Relaxed point defects in Pb5Zr3Ti2O15 (Cm)

Each is one defect in a periodic cell, named by the atoms that it adds and removes. Nearby atoms may have rearranged, and its site needn't be the most stable one. Unless it was free, the lattice is the bulk crystal's, which may come from another functional.

One O vacancy (O59Pb20Ti8Zr12, charge +2), relaxed in r2SCAN:
99
Lattice="6.7094 2.8895 6.939 8.6435 -8.6685 0.0103 10.5775 2.8895 -6.9184" pbc="T T T"
O 15.275 -2.849 -6.052
Pb 15.437 -0.302 -5.645
O 9.328 1.468 -5.376
O 17.85 -4.332 -5.213
Ti 13.447 -2.887 -5.064
O 11.65 2.998 -4.81
Pb 20.084 -3.083 -4.151
Pb 11.404 -0.071 -4.198
O 13.893 -4.369 -4.001
O 13.941 -1.467 -4
O 13.926 1.43 -3.924
Zr 18.15 -5.817 -3.796
O 16.272 -0.094 -3.37
O 16.215 -5.901 -3.3
Pb 16.384 -2.865 -2.75
Pb 7.459 0.086 -2.84
O 18.86 -4.38 -2.48
O 10.216 -4.287 -2.545
O 18.714 -1.619 -2.509
O 10.194 -1.377 -2.534
O 10.224 1.354 -2.534
Zr 14.395 0.01 -2.372
Zr 14.217 -5.742 -2.35
O 21.031 -2.918 -1.856
O 12.451 -0.087 -1.782
O 12.324 -5.927 -1.544
Pb 12.195 -2.599 -1.474
Pb 3.841 -0.22 -1.523
Pb 12.117 2.898 -1.45
Pb 21.08 -0.088 -1.326
O 6.225 1.352 -1.277
Ti 10.499 -5.466 -1.208
O 15.006 -1.554 -1.229
O 6.071 -1.334 -1.227
O 15.095 1.454 -1.161
O 15.019 4.268 -1.203
O 14.965 -4.354 -1.109
Ti 10.41 0.066 -1.02
Ti 19.19 -2.886 -0.95
O 8.586 0.008 -0.592
O 8.721 -5.81 -0.549
O 17.35 -2.978 -0.52
O 17.383 2.963 -0.514
Pb 17.182 -5.616 -0.076
Pb 17.374 5.481 -0.074
Pb 8.696 -2.839 0.006
Pb 17.397 0.072 -0.021
O 10.973 -1.378 0.141
O 19.702 -4.348 0.206
O 10.921 -4.231 0.189
O 19.72 -1.471 0.193
O 2.396 -1.329 0.172
O 19.701 1.447 0.198
O 11.025 1.453 0.153
Zr 6.778 -5.852 0.348
Zr 15.208 -2.841 0.379
Zr 6.636 0.007 0.378
Zr 15.225 2.878 0.366
O 4.545 0.207 0.775
O 13.258 -2.782 0.92
O 13.301 2.896 0.937
Pb 12.898 -0.002 1.13
Pb 13.398 -5.922 1.281
Pb 21.746 -2.914 1.318
O 7.201 -4.228 1.525
O 7.056 1.621 1.54
O 16.003 -4.275 1.609
O 7.222 -1.439 1.628
O 16.052 -1.428 1.616
O 16.061 1.456 1.579
Ti 11.476 -2.974 1.806
Ti 11.442 2.907 1.807
Ti 2.922 -0.164 1.874
O 9.585 -2.825 2.195
O 18.329 0.051 2.215
O 9.581 2.925 2.173
Pb 17.945 -2.918 2.48
O 11.948 -7.167 2.809
Pb 9.529 -0.102 2.766
O 20.552 -4.333 2.928
O 11.826 -1.37 2.861
O 11.863 1.46 2.889
O 11.92 -4.278 2.953
Zr 16.193 0.083 3.084
Zr 16.338 -5.772 3.187
Zr 7.702 -2.941 3.187
O 14.305 -5.61 3.565
O 14.286 0.084 3.608
Pb 14.359 -3.129 4.096
Pb 5.957 -0.063 4.187
O 16.775 -4.14 4.376
O 8.145 -1.372 4.449
O 8.117 1.386 4.417
Zr 12.409 -5.865 4.511
Zr 12.437 -0.084 4.498
O 10.401 0.077 5.035
O 12.939 -4.272 5.7
O 12.907 -1.526 5.749
Ti 8.68 -0.025 6.016

One O vacancy (O59Pb20Ti8Zr12, charge +1, atomic moments summing to 0.5 μB), relaxed in r2SCAN:
99
Lattice="6.7094 2.8895 6.939 8.6435 -8.6685 0.0103 10.5775 2.8895 -6.9184" pbc="T T T"
O 15.271 -2.841 -6.062
Pb 15.378 -0.229 -5.61
O 9.349 1.46 -5.367
O 17.908 -4.374 -5.292
Ti 13.428 -2.873 -5.086
O 11.642 2.946 -4.737
Pb 11.383 -0.041 -4.184
Pb 20.109 -3.059 -4.148
O 13.906 -4.363 -4.029
O 13.922 -1.457 -4.021
O 13.972 1.414 -3.948
Zr 18.158 -5.815 -3.783
O 16.267 -0.144 -3.366
O 16.222 -5.896 -3.312
Pb 7.466 0.056 -2.812
Pb 16.379 -2.839 -2.749
O 10.199 -4.346 -2.566
O 18.833 -4.36 -2.492
O 18.747 -1.608 -2.516
O 10.17 -1.393 -2.519
O 10.208 1.349 -2.531
Zr 14.276 -5.718 -2.391
Zr 14.378 0.013 -2.366
O 21.037 -2.96 -1.86
O 12.434 -0.086 -1.811
O 12.36 -5.882 -1.664
Pb 12.199 -2.636 -1.464
Pb 3.591 0.237 -1.406
Pb 12.135 2.914 -1.431
Pb 21.013 0.034 -1.344
O 6.182 1.321 -1.295
O 14.962 -1.577 -1.242
O 6.239 -1.399 -1.199
O 15.081 1.446 -1.158
O 15.013 4.254 -1.212
Ti 10.487 -5.51 -1.145
O 14.99 -4.355 -1.123
Ti 19.178 -2.871 -0.963
Ti 10.428 0.051 -1.005
O 8.682 -5.777 -0.586
O 8.609 0.037 -0.58
O 17.343 -2.939 -0.546
O 17.379 2.886 -0.526
Pb 17.21 -5.661 -0.052
Pb 8.655 -2.843 -0.007
Pb 17.4 0.156 -0.038
O 10.995 -1.402 0.143
O 19.697 -4.357 0.197
O 10.949 -4.274 0.184
O 19.737 -1.49 0.19
O 11.042 1.443 0.158
O 19.681 1.39 0.185
O 2.393 -1.436 0.25
Zr 6.723 -5.835 0.351
Zr 15.231 -2.85 0.38
Zr 6.624 0.001 0.373
Zr 15.248 2.897 0.374
O 4.588 0.167 0.83
O 13.272 -2.833 0.906
O 13.309 2.895 0.92
Pb 12.945 -0.002 1.178
Pb 13.333 -5.871 1.298
Pb 21.696 -2.916 1.259
O 7.213 -4.23 1.503
O 7.124 1.608 1.518
O 16.033 -4.294 1.595
O 7.221 -1.455 1.621
O 16.032 -1.442 1.621
O 16.045 1.441 1.582
Ti 11.481 -2.946 1.816
Ti 11.445 2.896 1.814
Ti 2.922 -0.134 1.886
O 9.593 -2.855 2.182
O 18.318 0.023 2.219
O 9.598 2.873 2.181
Pb 17.943 -2.868 2.536
O 11.936 -7.166 2.82
Pb 9.509 -0.059 2.806
O 11.925 -4.303 2.933
O 20.559 -4.335 2.903
O 11.86 -1.398 2.851
O 11.899 1.431 2.883
Zr 16.197 0.059 3.099
Zr 16.316 -5.778 3.17
Zr 7.702 -2.939 3.167
O 14.299 -5.664 3.533
O 14.273 0.022 3.572
Pb 14.32 -3.032 4.116
Pb 5.952 -0.056 4.204
O 16.796 -4.183 4.355
O 8.12 -1.395 4.419
O 8.15 1.378 4.439
Zr 12.419 -5.847 4.528
Zr 12.412 -0.02 4.531
O 10.398 -0.07 5.045
O 12.986 -4.291 5.699
O 12.927 -1.556 5.693
Ti 8.68 0.036 6.037
Pb 6.813 2.763 6.917

One Zr vacancy (O60Pb20Ti8Zr11, charge -4), loosely relaxed in r2SCAN:
99
Lattice="6.7094 2.8895 6.939 8.6435 -8.6685 0.0103 10.5775 2.8895 -6.9184" pbc="T T T"
O 15.244 -2.828 -6.053
Pb 15.103 0.097 -5.62
O 9.198 1.534 -5.392
O 17.925 -4.334 -5.333
Ti 13.503 -2.881 -5.134
O 11.557 2.938 -4.718
Pb 20.011 -2.903 -4.163
Pb 11.232 -0.502 -4.195
O 13.859 -4.343 -4.069
O 13.827 -1.406 -4.042
O 13.887 1.439 -4.042
Zr 9.571 2.811 -3.771
O 16.221 -5.694 -3.435
O 16.204 0.01 -3.412
Pb 16.383 -3.004 -2.784
Pb 8.018 -0.53 -2.811
O 18.701 -4.234 -2.546
O 18.796 -1.498 -2.514
Zr 14.328 -5.88 -2.435
O 10.156 -4.476 -2.407
O 10.184 -1.314 -2.361
Zr 14.309 -0.005 -2.385
O 10.119 1.428 -2.429
O 21.004 -2.935 -1.907
O 12.404 -5.795 -1.809
O 12.387 0.04 -1.764
Pb 11.886 -2.938 -1.565
Pb 3.55 0.013 -1.409
Pb 20.859 -0.013 -1.384
Pb 12.201 2.837 -1.409
O 14.991 -4.294 -1.327
O 14.951 4.282 -1.317
O 14.958 -1.498 -1.224
O 6.332 -1.424 -1.184
O 14.935 1.514 -1.232
O 6.262 1.42 -1.143
Ti 10.53 -5.804 -0.979
Ti 19.172 -2.902 -0.963
Ti 10.601 -0.016 -0.881
O 8.664 -5.824 -0.555
O 17.321 -2.876 -0.578
O 17.285 2.911 -0.576
O 8.705 -0.03 -0.5
Pb 8.69 -8.57 -0.004
Pb 8.747 2.8 -0.012
O 19.653 -4.344 0.129
Pb 8.675 -2.845 0.05
O 2.349 -1.428 0.146
Pb 17.188 -0.019 0.122
O 11.042 -7.301 0.182
O 11.023 -4.386 0.191
O 11.009 -1.526 0.232
O 19.74 -1.458 0.157
O 19.669 1.447 0.161
O 10.994 1.529 0.208
Zr 6.673 -5.775 0.329
Zr 15.215 -2.983 0.279
Zr 6.642 0.022 0.331
Zr 15.262 2.98 0.298
O 13.29 2.94 0.832
O 13.297 -2.995 0.913
O 4.661 -0.087 0.866
Pb 13.077 -5.665 1.244
Pb 21.788 -2.941 1.282
O 15.95 -4.413 1.526
O 15.85 -1.465 1.512
Pb 13.908 0.012 1.459
O 15.854 1.452 1.519
O 7.321 -4.28 1.58
O 7.327 -1.477 1.586
O 7.381 1.424 1.616
Ti 11.515 -2.791 1.831
Ti 2.826 0.008 1.816
Ti 11.51 2.824 1.845
O 18.347 -0.009 2.145
O 9.639 -2.867 2.229
O 9.655 2.821 2.223
Pb 17.94 -2.407 2.699
Pb 9.345 0.071 2.73
O 20.612 -4.306 2.844
O 11.946 -7.215 2.853
O 11.909 -4.366 2.86
O 11.975 -1.478 2.979
O 11.99 1.486 2.968
Zr 16.273 -5.689 3.149
Zr 7.616 -2.884 3.165
O 14.289 -5.813 3.516
O 14.276 0.002 3.676
Pb 14.674 -2.331 4.056
Pb 5.767 0.089 4.121
O 8.168 -1.35 4.405
O 8.141 1.374 4.379
Zr 12.41 -5.682 4.493
O 16.863 -4.318 4.485
Zr 12.329 0.01 4.538
O 10.386 0.04 5.094
O 13.01 -1.487 5.721
O 12.869 -4.322 5.834
Ti 8.566 0 5.979

One Ti vacancy (O60Pb20Ti7Zr12, charge -4), loosely relaxed in r2SCAN:
99
Lattice="6.7094 2.8895 6.939 8.6435 -8.6685 0.0103 10.5775 2.8895 -6.9184" pbc="T T T"
O 15.276 -3.045 -5.958
O 17.958 -4.29 -5.252
O 9.329 1.442 -5.317
Ti 13.428 -2.863 -5.071
O 11.639 2.923 -4.597
Pb 20.072 -3.004 -4.223
O 13.82 -4.482 -4.081
Pb 11.293 0.069 -4.099
O 13.928 1.459 -3.953
O 13.894 -1.561 -3.912
Zr 18.156 -5.751 -3.847
O 16.23 -5.84 -3.328
O 16.292 -0.236 -3.127
Pb 16.115 -2.781 -2.832
Pb 7.705 -0.018 -2.732
O 18.906 -1.583 -2.571
O 10.132 -4.355 -2.529
O 18.847 -4.323 -2.497
O 10.056 -1.302 -2.515
O 10.168 1.418 -2.527
Zr 14.352 -5.797 -2.421
Zr 14.348 0.078 -2.425
O 12.346 -5.787 -1.912
O 12.355 -0.011 -1.859
O 21.083 -2.984 -1.818
Pb 20.704 -0.031 -1.469
Pb 12.112 2.946 -1.462
Pb 12.345 -2.8 -1.369
Pb 3.666 0.124 -1.321
O 14.851 -4.27 -1.238
O 14.741 -1.574 -1.248
O 6.352 -1.387 -1.207
O 6.198 1.328 -1.246
O 15.019 4.288 -1.189
O 14.904 1.422 -1.072
Ti 10.548 -5.74 -0.959
Ti 19.072 -2.899 -1.042
Ti 10.538 0.018 -0.935
O 17.244 -2.846 -0.67
O 8.699 -5.666 -0.58
O 8.655 0.116 -0.561
O 17.196 2.863 -0.459
Pb 17.512 0.535 -0.158
Pb 8.745 -3.086 -0.053
Pb 8.671 2.852 -0.031
O 19.719 -1.564 0.133
O 11.092 -7.102 0.169
O 19.606 -4.346 0.156
O 10.993 -4.229 0.157
O 11.066 -1.382 0.171
O 11.01 1.497 0.154
O 2.483 -1.182 0.33
O 19.737 1.177 0.345
Zr 6.618 -5.861 0.361
Zr 15.312 -2.821 0.359
Zr 6.694 -0.046 0.412
Zr 15.194 2.902 0.392
Pb 3.969 -2.902 0.572
O 13.291 -2.854 0.864
O 4.703 0.144 0.859
O 13.23 2.928 0.91
Pb 21.562 -2.87 1.115
Pb 13.31 -5.927 1.278
Pb 13.159 -0.101 1.283
O 7.401 -4.348 1.508
O 15.986 -4.337 1.495
O 7.175 1.589 1.508
O 16.023 1.488 1.625
O 7.25 -1.466 1.685
O 15.795 -1.393 1.653
Ti 11.493 -2.945 1.841
Ti 11.474 2.836 1.836
Ti 2.867 -0.033 1.894
O 9.655 -2.891 2.185
O 9.596 2.834 2.175
O 18.281 -0.096 2.272
Pb 18.16 -2.727 2.765
O 12.025 -7.138 2.877
O 20.514 -4.356 2.892
O 11.92 -4.335 2.92
O 12.005 -1.45 2.903
O 11.931 1.413 2.901
Zr 16.312 -5.679 3.098
Zr 7.565 -2.988 3.059
Zr 16.31 0.022 3.113
Pb 9.428 -0.035 3.169
O 14.306 -5.644 3.497
O 14.32 0.112 3.514
Pb 14.464 -2.974 4.188
Pb 6.125 -0.005 4.263
O 7.991 1.435 4.332
O 16.767 -4.196 4.418
O 8.188 -1.594 4.414
Zr 12.435 -5.812 4.531
Zr 12.508 -0.038 4.537
O 10.586 0.007 5.151
O 13.068 -4.264 5.681
O 13.064 -1.489 5.768
Pb 7.031 2.32 6.727

One Pb vacancy (O60Pb19Ti8Zr12, charge -2), loosely relaxed in r2SCAN:
99
Lattice="6.7094 2.8895 6.939 8.6435 -8.6685 0.0103 10.5775 2.8895 -6.9184" pbc="T T T"
O 15.229 -2.871 -6.063
Pb 15.114 0.018 -5.617
O 17.91 -4.394 -5.386
O 9.236 1.477 -5.383
Ti 13.444 -2.895 -5.096
O 11.569 2.867 -4.738
Pb 20.044 -2.851 -4.158
Pb 11.351 -0.031 -4.141
O 13.887 -4.343 -4.039
O 13.9 -1.421 -4.039
O 13.892 1.435 -4.046
Zr 18.21 -5.784 -3.785
O 16.222 -5.778 -3.423
O 16.223 0.021 -3.376
Pb 16.321 -2.909 -2.743
Pb 7.745 -0.061 -2.719
Pb 16.34 2.891 -2.728
O 10.201 -4.408 -2.554
O 18.739 -4.251 -2.543
O 18.777 -1.516 -2.538
O 10.179 -1.39 -2.526
O 10.102 1.365 -2.527
Zr 14.352 -5.8 -2.401
Zr 14.32 0.002 -2.363
O 12.392 -5.826 -1.861
O 21.01 -2.899 -1.877
O 12.358 0.029 -1.838
Pb 12.191 -2.94 -1.401
Pb 3.626 -0.043 -1.401
Pb 20.942 0.07 -1.376
Pb 12.203 2.91 -1.371
O 14.958 -4.273 -1.231
O 14.939 -1.523 -1.239
O 6.269 -1.378 -1.207
O 6.348 1.367 -1.248
O 14.962 1.526 -1.231
O 14.96 4.275 -1.22
Ti 10.511 -5.822 -0.993
Ti 19.159 -2.845 -0.968
Ti 10.596 -0.01 -0.894
O 8.644 -5.765 -0.621
O 17.301 -2.854 -0.591
O 8.699 -0.067 -0.578
O 17.314 2.903 -0.573
Pb 8.715 -2.855 -0.029
Pb 17.363 -0.01 0.016
Pb 8.715 2.91 -0.012
O 10.999 -7.27 0.141
O 11.016 -4.384 0.114
O 19.644 -4.302 0.121
O 2.384 -1.437 0.149
O 10.991 -1.53 0.173
O 19.657 -1.401 0.161
O 19.671 1.441 0.17
O 10.965 1.513 0.173
Zr 6.648 -5.775 0.369
Zr 15.252 -2.847 0.383
Zr 6.642 0.004 0.37
Zr 15.254 2.841 0.394
O 13.281 -3.014 0.883
O 4.652 -0.021 0.852
O 13.273 2.99 0.863
Pb 13.105 -5.655 1.249
Pb 21.779 -2.993 1.281
O 15.953 -4.363 1.548
O 7.293 -4.301 1.584
O 7.312 -1.487 1.567
O 16.027 -1.423 1.583
O 16.032 1.443 1.616
O 7.36 1.48 1.555
Ti 11.511 -2.788 1.841
Ti 2.841 0.006 1.809
Ti 11.516 2.8 1.848
O 9.633 -2.9 2.186
O 18.316 0.017 2.204
O 9.64 2.92 2.189
Pb 18.108 -2.915 2.76
Pb 9.466 0.028 2.794
O 11.928 -7.214 2.873
O 11.915 -4.371 2.85
O 20.582 -4.3 2.859
O 11.906 -1.515 3.023
O 11.889 1.509 3.021
Zr 16.262 -5.767 3.124
Zr 7.634 -2.88 3.137
Zr 16.247 -0.018 3.14
O 14.28 -5.768 3.512
O 14.382 -0.018 3.782
Pb 14.349 -2.841 4.183
O 16.824 -4.248 4.376
O 8.188 -1.358 4.396
O 8.193 1.384 4.384
Zr 12.401 -5.783 4.519
Zr 12.438 0.011 4.468
O 10.432 0.003 5.077
O 12.992 -4.262 5.682
O 12.935 -1.528 5.719
Ti 8.605 0.002 5.975
Pb 6.722 2.854 6.915

One interstitial O atom (O61Pb20Ti8Zr12, charge -2), loosely relaxed in r2SCAN:
101
Lattice="6.7094 2.8895 6.939 8.6435 -8.6685 0.0103 10.5775 2.8895 -6.9184" pbc="T T T"
O 15.157 -2.703 -6.157
O 18.866 -4.237 -5.572
O 9.159 1.56 -5.394
Ti 13.439 -2.817 -5.11
O 16.639 -4.299 -4.832
O 11.69 2.595 -4.669
Pb 11.395 0.174 -4.198
Zr 18.133 -5.563 -4.023
O 13.881 -4.351 -4.045
O 13.917 -1.456 -3.998
O 14.102 1.46 -3.999
O 16.292 -0.179 -3.348
O 16.304 -6.065 -3.062
Pb 7.775 0.326 -2.878
Pb 16.332 -2.752 -2.793
O 10.262 -4.306 -2.575
O 18.861 -4.306 -2.577
O 10.095 1.359 -2.616
O 18.753 -1.572 -2.482
O 10.183 -1.376 -2.49
Zr 14.349 -5.718 -2.402
Zr 14.375 0.041 -2.387
O 12.412 0.092 -1.894
O 12.363 -5.805 -1.849
O 21.071 -2.962 -1.759
Pb 12.088 2.977 -1.535
Pb 12.173 -2.81 -1.442
Pb 3.862 0.112 -1.398
O 14.95 4.196 -1.273
O 14.891 -1.488 -1.162
O 6.083 1.3 -1.248
O 15.108 1.446 -1.166
O 14.91 -4.296 -1.14
O 6.057 -1.445 -1.074
Ti 10.483 0.056 -1.054
Ti 10.578 -5.763 -1.008
Ti 19.171 -2.804 -0.998
O 8.659 -5.494 -0.676
O 8.618 0.064 -0.607
O 17.328 -2.969 -0.536
O 17.372 2.928 -0.524
Pb 17.34 -5.534 -0.097
Pb 8.752 -3.108 -0.079
Pb 17.342 0.193 -0.035
O 10.945 -7.195 0.118
O 10.982 -4.227 0.149
O 11.083 -1.35 0.114
O 11.041 1.428 0.13
O 19.59 -4.452 0.152
O 19.702 -1.515 0.213
O 2.49 -1.435 0.152
O 19.607 1.41 0.177
Zr 15.25 -2.83 0.4
Zr 6.748 -0.019 0.354
Zr 15.231 2.931 0.357
Zr 6.741 -5.98 0.52
O 4.653 0.179 0.849
O 13.283 -2.848 0.921
O 13.282 2.839 0.894
Pb 12.922 0.023 1.105
Pb 21.704 -2.801 1.184
Pb 13.463 -6.002 1.296
Pb 4.903 -3.045 1.268
O 7.211 -4.271 1.534
O 15.971 -4.34 1.583
O 15.998 -1.41 1.634
O 16.01 1.474 1.589
O 7.105 1.561 1.569
O 7.162 -1.467 1.677
Ti 11.544 -2.935 1.844
Ti 11.476 2.935 1.783
Ti 2.942 -0.084 1.853
O 9.618 -2.921 2.167
O 18.302 -0.021 2.196
O 9.607 2.82 2.19
Pb 9.681 -5.775 2.709
Pb 18.07 -2.664 2.684
O 11.884 -1.405 2.85
Pb 9.545 0.082 2.779
O 11.896 -7.185 2.875
O 20.569 -4.346 2.888
O 11.868 1.389 2.87
O 11.971 -4.267 3.005
Zr 16.249 0.086 3.133
Zr 16.339 -5.717 3.153
Zr 7.733 -2.887 3.165
O 14.312 -5.805 3.555
O 14.336 -0.102 3.704
Pb 14.372 -2.803 4.191
Pb 5.932 0.015 4.157
O 16.723 -4.177 4.429
O 8.106 -1.384 4.437
O 8.198 1.363 4.371
Zr 12.452 0.02 4.525
Zr 12.453 -5.796 4.563
O 10.407 -0.134 5.008
Pb 10.52 -2.704 5.527
O 12.845 -1.6 5.693
O 13.073 -4.361 5.846
Ti 8.66 0.017 6.007
Pb 7.054 2.849 6.776

One interstitial O atom (O61Pb20Ti8Zr12, charge -1, atomic moments summing to 0.9 μB), relaxed in r2SCAN:
101
Lattice="6.7094 2.8895 6.939 8.6435 -8.6685 0.0103 10.5775 2.8895 -6.9184" pbc="T T T"
O 15.178 -2.708 -6.162
O 18.712 -4.236 -5.517
O 9.185 1.573 -5.421
Ti 13.458 -2.821 -5.107
O 16.786 -4.298 -4.896
O 11.671 2.623 -4.676
Pb 11.425 0.114 -4.189
O 13.974 -4.341 -4.06
O 13.91 -1.444 -4.004
O 14.088 1.47 -4.001
Zr 18.171 -5.668 -3.914
O 16.287 -0.18 -3.343
O 16.306 -6.066 -3.082
Pb 7.719 0.283 -2.857
Pb 16.347 -2.73 -2.773
O 10.231 -4.314 -2.571
O 10.097 1.347 -2.62
O 18.871 -4.319 -2.549
O 18.753 -1.582 -2.503
O 10.2 -1.375 -2.499
Zr 14.342 -5.716 -2.405
Zr 14.374 0.045 -2.385
O 12.413 0.094 -1.884
O 12.36 -5.79 -1.836
O 21.074 -2.948 -1.779
Pb 12.143 2.967 -1.49
Pb 12.17 -2.834 -1.446
Pb 3.843 0.084 -1.391
O 6.095 1.295 -1.268
O 14.952 4.205 -1.262
O 14.911 -1.501 -1.181
O 15.113 1.448 -1.165
O 14.924 -4.315 -1.124
O 6.051 -1.437 -1.081
Ti 10.569 -5.782 -0.991
Ti 19.171 -2.819 -0.992
Ti 10.487 0.049 -1.044
O 8.643 -5.494 -0.657
O 8.616 0.058 -0.613
O 17.33 -2.952 -0.545
O 17.373 2.956 -0.526
Pb 17.326 -5.549 -0.078
Pb 8.78 -3.081 -0.086
Pb 17.351 0.168 -0.024
O 10.918 -7.189 0.147
O 10.976 -4.218 0.145
O 2.475 -1.428 0.147
O 11.071 -1.353 0.117
O 11.037 1.437 0.128
O 19.623 -4.422 0.163
O 19.721 -1.52 0.206
O 19.607 1.403 0.177
Zr 6.711 -5.872 0.422
Zr 15.247 -2.835 0.398
Zr 6.741 -0.008 0.354
Zr 15.244 2.922 0.364
O 4.645 0.19 0.844
O 13.282 -2.842 0.921
O 13.288 2.852 0.889
Pb 12.931 0.003 1.118
Pb 21.677 -2.856 1.15
Pb 13.434 -5.988 1.288
Pb 4.887 -2.995 1.28
O 7.196 -4.222 1.511
O 7.12 1.589 1.543
O 15.999 -4.314 1.596
O 16.003 -1.404 1.625
O 16.043 1.478 1.591
O 7.142 -1.439 1.695
Ti 11.536 -2.937 1.839
Ti 11.472 2.925 1.793
Ti 2.928 -0.063 1.852
O 9.612 -2.911 2.169
O 18.327 -0.043 2.211
O 9.612 2.829 2.192
Pb 18.037 -2.685 2.685
Pb 9.661 -5.772 2.764
O 11.881 -1.401 2.845
Pb 9.541 0.073 2.779
O 11.897 -7.181 2.877
O 20.58 -4.338 2.878
O 11.873 1.396 2.872
O 11.948 -4.28 2.991
Zr 16.248 0.082 3.136
Zr 16.338 -5.723 3.157
Zr 7.727 -2.881 3.154
O 14.314 -5.797 3.539
O 14.327 -0.076 3.684
Pb 14.414 -2.825 4.163
Pb 5.921 0 4.155
O 16.716 -4.169 4.431
O 8.106 -1.383 4.442
O 8.192 1.368 4.375
Zr 12.449 0.021 4.522
Zr 12.465 -5.794 4.557
O 10.404 -0.128 5.008
Pb 10.481 -2.714 5.52
O 12.847 -1.595 5.682
O 13.088 -4.343 5.806
Ti 8.662 0.012 6.002
Pb 6.983 2.755 6.806

One interstitial Zr atom (O60Pb20Ti8Zr13, charge +4), loosely relaxed in r2SCAN:
101
Lattice="6.7094 2.8895 6.939 8.6435 -8.6685 0.0103 10.5775 2.8895 -6.9184" pbc="T T T"
O 15.217 -2.861 -5.994
Pb 15.003 0.026 -5.684
O 18.091 -4.216 -5.384
O 9.317 1.465 -5.326
Ti 13.398 -2.904 -5.05
O 11.631 3.13 -4.77
Pb 11.387 0.022 -4.199
O 13.921 -4.297 -3.967
O 13.834 -1.402 -4.029
O 13.773 1.423 -3.976
Zr 18.278 -5.735 -3.837
Pb 20.08 -2.435 -3.658
O 16.303 -5.623 -3.422
O 16.199 0.181 -3.389
Pb 16.388 -3.016 -2.76
Pb 7.695 -0.063 -2.793
Pb 16.308 2.726 -2.819
O 10.105 -1.282 -2.58
O 10.26 1.505 -2.508
Zr 14.404 -5.768 -2.427
O 10.198 -4.173 -2.371
O 18.709 -4.146 -2.421
O 18.765 -1.311 -2.354
Zr 14.338 -0.008 -2.384
O 12.382 -0.09 -1.803
O 21.044 -2.817 -1.717
O 12.518 -5.562 -1.614
Pb 12.292 -2.622 -1.563
Ti 10.681 -5.648 -1.461
Pb 3.564 -0.237 -1.505
Pb 12.167 2.792 -1.422
Pb 20.941 -0.105 -1.324
O 15.149 -4.293 -1.211
O 14.902 -1.524 -1.183
O 6.3 -1.325 -1.242
O 6.399 1.472 -1.163
O 14.889 1.565 -1.235
O 15.024 4.374 -1.109
Ti 10.504 -0.014 -0.958
O 8.648 -6.02 -0.757
Ti 19.131 -2.962 -0.82
O 8.685 0.027 -0.589
O 17.3 2.92 -0.596
O 17.341 -2.798 -0.383
Pb 8.521 2.83 -0.131
Pb 8.684 -2.855 -0.038
Pb 17.378 -0.035 -0.035
O 11.123 -7.535 0.073
O 2.42 -1.617 0.209
O 10.964 -1.57 0.165
O 19.595 1.323 0.153
O 11.075 1.382 0.186
Zr 6.55 -5.71 0.336
O 19.695 -4.36 0.264
O 19.737 -1.499 0.305
O 10.712 -4.984 0.434
Zr 15.191 -2.879 0.377
Zr 6.623 0.02 0.359
Zr 15.233 2.869 0.406
O 13.175 -3.1 0.776
Zr 9.506 -6.721 0.892
O 13.294 2.814 0.942
Pb 12.948 -5.621 1.032
O 4.7 -0.175 0.964
Pb 13.134 0.223 1.25
Pb 21.782 -2.841 1.259
O 15.992 -4.366 1.546
O 7.443 -1.448 1.515
O 15.979 1.367 1.516
O 7.363 -4.278 1.576
O 7.348 1.456 1.637
O 15.931 -1.515 1.713
Ti 2.971 -0.026 1.837
Ti 11.489 -2.781 1.874
Ti 11.459 2.934 1.868
Pb 18.02 -2.94 2.245
O 18.261 -0.036 2.225
O 9.648 2.923 2.209
O 9.668 -2.881 2.314
Pb 9.421 0.061 2.703
O 12.028 -7.202 2.889
O 11.963 -4.283 2.945
O 20.616 -4.283 2.939
O 12.023 -1.403 2.899
O 11.893 1.442 2.906
Zr 16.281 -5.757 3.101
Zr 7.577 -2.808 3.083
Zr 16.237 0.048 3.096
O 14.285 0.19 3.543
O 14.415 -5.56 3.841
Pb 14.212 -3.039 4.084
O 17.039 -4.114 4.229
O 8.092 -1.23 4.335
Zr 12.456 -5.802 4.508
Zr 12.429 0.021 4.537
O 8.249 1.546 4.511
O 10.446 -0.038 5.093
O 12.807 -4.173 5.712
O 13.107 -1.431 5.747
Ti 8.661 -0.132 5.945
Pb 6.688 2.296 6.45
